Relaxed surfaces of Ca4Rh7As6 (Im-3m)

Miller indices refer to the conventional cell with roughly a = 8.3 Å. A slab's termination, or an adsorbate's site, needn't be the most stable one. Unless it was free, the lattice is the bulk crystal's, which may come from another functional.

A (111) slab (30 As, 20 Ca and 35 Rh atoms), relaxed in r2SCAN with the first 31 atoms held:
85
Lattice="11.798 0 0 5.899 10.2174 0 0 0 26.2093" pbc="T T F"
Rh 0 0 11.474
As 5.899 1.205 12.327
As 3.993 4.506 12.327
As 7.805 4.506 12.327
Ca 2.949 1.703 12.679
Ca 8.848 1.703 12.679
Rh 10.323 4.257 12.679
Rh 13.273 4.257 12.679
Ca 5.899 6.812 12.679
Rh 8.848 6.812 12.679
Ca 11.798 6.812 12.679
Rh 14.747 6.812 12.679
Rh 10.323 9.366 12.679
Rh 13.273 9.366 12.679
As 11.798 2.201 13.031
As 7.805 9.117 13.031
As 15.791 9.117 13.031
Rh 5.899 3.406 13.883
As 11.798 4.611 14.735
As 9.892 7.912 14.735
As 13.704 7.912 14.735
Ca 0 0 15.087
Rh 2.949 0 15.087
Ca 5.899 0 15.087
Rh 8.848 0 15.087
Rh 1.475 2.554 15.087
Rh 10.323 2.554 15.087
Ca 2.949 5.109 15.087
Ca 8.848 5.109 15.087
Rh 4.424 7.663 15.087
Rh 7.374 7.663 15.087
Ca 0 0 7.464
As 11.798 4.412 7.509
As 9.72 8.011 7.509
As 13.876 8.011 7.509
Ca 8.909 5.144 7.755
Ca 14.687 5.144 7.755
Ca 11.798 10.148 7.755
Rh 10.373 2.524 8.03
Rh 13.223 2.524 8.03
Rh 7.373 7.722 8.03
Rh 16.223 7.722 8.03
Rh 8.797 10.189 8.03
Rh 14.799 10.189 8.03
As 3.883 2.242 8.128
As 7.915 2.242 8.128
As 5.899 5.734 8.128
Rh 11.798 6.812 9.211
As 1.873 1.082 9.952
As 9.925 1.082 9.952
As 5.899 8.054 9.952
Ca 5.899 3.406 10.096
Rh 4.422 0.86 10.267
Rh 7.376 0.86 10.267
Rh 2.956 3.4 10.267
Rh 8.842 3.4 10.267
Ca 11.798 3.441 10.315
Rh 4.433 5.958 10.267
Rh 7.365 5.958 10.267
Ca 8.879 8.497 10.315
Ca 14.717 8.497 10.315
As 9.885 5.707 10.63
As 13.711 5.707 10.63
As 11.798 9.02 10.63
As 4.021 2.322 15.418
As 7.777 2.322 15.418
As 5.899 5.574 15.418
Rh 11.798 6.812 16.175
As 1.977 1.141 17.22
As 9.821 1.141 17.22
As 5.899 7.935 17.22
Rh 4.451 0.876 17.357
Rh 7.347 0.876 17.357
Rh 2.983 3.417 17.357
Rh 8.815 3.417 17.357
Rh 4.432 5.925 17.357
Rh 7.366 5.925 17.357
Ca 11.798 3.502 17.619
Ca 8.932 8.466 17.619
Ca 14.664 8.466 17.619
Rh 0 0 17.925
Ca 5.899 3.406 17.879
As 9.715 5.609 17.87
As 13.881 5.609 17.87
As 11.798 9.217 17.87

A (211) slab (24 As, 16 Ca and 28 Rh atoms), relaxed in r2SCAN:
68
Lattice="7.2248 0 0 0 11.798 0 0 0 28.6432" pbc="T T F"
Ca 3.609 2.998 7.571
As 4.064 5.954 7.982
As 6.438 2.084 8.081
As 6.269 9.781 8.31
Rh 5.985 4.418 8.508
Rh 5.929 7.441 8.558
Ca 1.206 5.944 8.931
Ca 1.094 11.788 9.053
Rh 1.172 2.934 9.225
Rh 1.086 8.894 9.314
Rh 4.988 11.725 9.504
Rh 3.602 4.432 10.064
Rh 3.581 7.384 10.06
As 3.263 9.873 10.173
As 3.26 1.847 10.259
As 5.667 5.897 10.447
Ca 6.018 2.926 10.943
Ca 6.01 8.816 11.054
As 1.583 4.003 11.48
As 1.58 7.788 11.505
As 6.44 11.779 11.47
Rh 1.245 1.447 11.747
Rh 1.25 10.338 11.757
Ca 3.646 11.772 12.55
Rh 3.619 2.945 12.592
Rh 0.022 5.893 12.645
Ca 3.617 5.905 12.602
Rh 3.59 8.851 12.621
Rh 6.045 1.463 13.479
Rh 6.026 10.33 13.521
As 5.685 3.998 13.733
As 5.655 7.79 13.78
As 0.887 11.784 13.818
Ca 1.215 2.941 14.31
Ca 1.193 8.84 14.333
As 1.522 5.885 14.826
As 3.978 1.891 14.864
As 3.949 9.897 14.91
Rh 3.607 4.431 15.122
Rh 3.588 7.362 15.164
Ca 6.016 0.006 16.041
Rh 6.043 2.952 16.022
Rh 2.387 11.792 15.998
Ca 5.987 5.873 16.093
Rh 6.014 8.844 16.051
Rh 1.158 4.439 16.886
Rh 1.163 7.346 16.897
As 0.828 1.889 17.139
As 3.193 5.88 17.173
As 0.825 9.902 17.163
Ca 3.623 2.917 17.589
Ca 3.615 8.825 17.7
As 3.966 11.796 18.196
As 6.373 7.746 18.384
As 6.37 3.974 18.47
Rh 6.052 1.485 18.584
Rh 6.031 10.331 18.579
Rh 4.645 5.826 19.139
Rh 1.322 2.995 19.329
Rh 1.236 8.833 19.418
Ca 1.314 5.889 19.591
Ca 1.202 0.045 19.712
Rh 3.704 1.542 20.085
Rh 3.648 10.317 20.136
As 3.364 3.882 20.333
As 3.195 7.983 20.562
As 5.569 0.055 20.661
Ca 6.024 8.897 21.072

A (110) slab (12 As, 8 Ca and 14 Rh atoms), relaxed in r2SCAN with the first 15 atoms held:
34
Lattice="7.2248 0 0 -2.4083 6.8116 0 0 0 25.3432" pbc="T T F"
Rh 3.612 0 10.459
Ca 1.204 1.703 10.459
Rh -1.204 3.406 10.459
Ca 3.612 5.109 10.459
As 3.964 2.305 11.503
As 0.852 4.506 11.503
Rh 6.021 0.851 11.934
Rh -1.204 5.96 11.934
Ca 3.612 0 13.409
As 0.852 1.205 13.409
Ca -1.204 3.406 13.409
Rh 2.408 3.406 13.409
As 3.964 5.607 13.409
Rh 6.021 0.851 14.884
Rh -1.204 5.96 14.884
Ca 3.612 0 7.471
Ca -1.204 3.406 7.471
As 1.465 2.072 7.563
As 3.351 4.74 7.563
Rh 0 0 8.069
Rh 3.59 2.57 8.933
Rh 1.226 4.242 8.933
As 5.609 1.143 9.433
As -0.792 5.669 9.433
As 3.947 2.318 15.276
As 0.87 4.494 15.276
Rh 3.612 0 16.301
Rh -1.204 3.406 16.301
Ca 1.116 1.579 16.541
Ca 3.7 5.233 16.541
As 5.513 1.21 17.426
As -0.697 5.601 17.426
Rh 3.521 2.619 17.582
Rh 1.296 4.193 17.582

A (100) slab (18 As, 12 Ca and 21 Rh atoms), relaxed in r2SCAN with the first 24 atoms held:
51
Lattice="8.3424 0 0 0 8.3424 0 0 0 26.9238" pbc="T T F"
As 0 0 11.071
Rh 4.171 0 11.681
Ca 2.086 2.086 11.681
Ca 6.257 2.086 11.681
Rh 0 4.171 11.681
Ca 2.086 6.257 11.681
Ca 6.257 6.257 11.681
As 4.171 4.171 12.291
Rh 0 0 13.767
As 2.695 0 13.767
As 5.647 0 13.767
Rh 4.171 2.086 13.767
As 0 2.695 13.767
Rh 2.086 4.171 13.767
Rh 6.257 4.171 13.767
As 0 5.647 13.767
Rh 4.171 6.257 13.767
As 4.171 4.171 15.243
Rh 4.171 0 15.852
Ca 2.086 2.086 15.852
Ca 6.257 2.086 15.852
Rh 0 4.171 15.852
Ca 2.086 6.257 15.852
Ca 6.257 6.257 15.852
Ca 2.059 2.059 7.398
Ca 6.283 2.059 7.398
Ca 2.059 6.283 7.398
Ca 6.283 6.283 7.398
Rh 4.171 0 7.66
Rh 0 4.171 7.66
As 0 0 8.119
Rh 2.07 0 9.626
Rh 6.272 0 9.626
As 4.171 1.521 9.576
Rh 0 2.07 9.626
As 1.521 4.171 9.576
As 6.822 4.171 9.576
Rh 0 6.272 9.626
As 4.171 6.822 9.576
Rh 4.171 4.171 9.843
As 0 0 16.584
Rh 4.171 4.171 17.569
As 4.171 1.466 17.941
As 1.466 4.171 17.941
As 6.876 4.171 17.941
As 4.171 6.876 17.941
Rh 2.117 0 17.951
Rh 6.225 0 17.951
Rh 0 2.117 17.951
Rh 0 6.225 17.951
As 0 0 19.284

A (110) slab (24 As, 16 Ca and 28 Rh atoms), relaxed in r2SCAN:
68
Lattice="7.2248 0 0 -2.4083 13.6232 0 0 0 26.818" pbc="T T F"
Ca 3.56 0.048 7.489
Ca 3.578 10.312 7.57
As -0.877 11.441 7.615
As 5.776 2.096 7.75
Rh 4.773 13.595 8.091
Rh 1.127 11.146 8.986
Rh 3.743 2.446 9.058
Rh 6.114 4.086 9.061
Rh -1.238 9.502 9.054
As 0.738 5.642 9.345
As 4.096 7.937 9.344
As 1.586 1.232 9.396
As 3.175 12.502 9.471
Ca 3.593 5.142 10.203
Ca 1.238 8.453 10.241
Rh 3.597 0.016 10.501
Rh 1.228 3.421 10.468
Rh -1.196 6.807 10.456
Rh 3.589 10.203 10.469
Ca -1.225 11.959 10.513
Ca 6.031 1.697 10.605
As 3.233 2.349 11.531
As 6.37 4.554 11.484
As -1.555 9.083 11.489
As 1.549 11.284 11.517
Rh 1.198 5.962 11.918
Rh 3.621 7.647 11.919
Rh 1.238 0.872 11.959
Rh 3.592 12.727 11.969
As 6.392 1.163 13.409
Ca 1.143 3.445 13.409
Rh 4.762 3.422 13.409
As 3.244 5.596 13.409
Ca -1.204 6.814 13.409
As 1.565 8.004 13.409
Rh 0.042 10.198 13.409
Ca 3.641 10.165 13.409
As -1.546 12.423 13.409
Ca 1.207 13.62 13.409
Rh 3.592 12.727 14.849
Rh 1.238 0.872 14.859
Rh 1.198 5.962 14.9
Rh 3.621 7.647 14.899
As 3.233 2.349 15.287
As 6.37 4.554 15.334
As -1.555 9.083 15.329
As 1.549 11.284 15.301
Ca 6.031 1.697 16.213
Rh 3.597 0.016 16.317
Rh 3.589 10.203 16.349
Ca -1.225 11.959 16.305
Rh 1.228 3.421 16.35
Rh -1.196 6.807 16.362
Ca 3.593 5.142 16.615
Ca 1.238 8.453 16.577
As 3.175 12.502 17.347
As 1.586 1.232 17.422
As 0.738 5.642 17.473
As 4.096 7.937 17.474
Rh 3.743 2.446 17.76
Rh 6.114 4.086 17.757
Rh -1.238 9.502 17.764
Rh 1.127 11.146 17.832
Rh 4.773 13.595 18.727
As 5.776 2.096 19.068
Ca 3.578 10.312 19.248
As -0.877 11.441 19.203
Ca 3.56 0.048 19.329
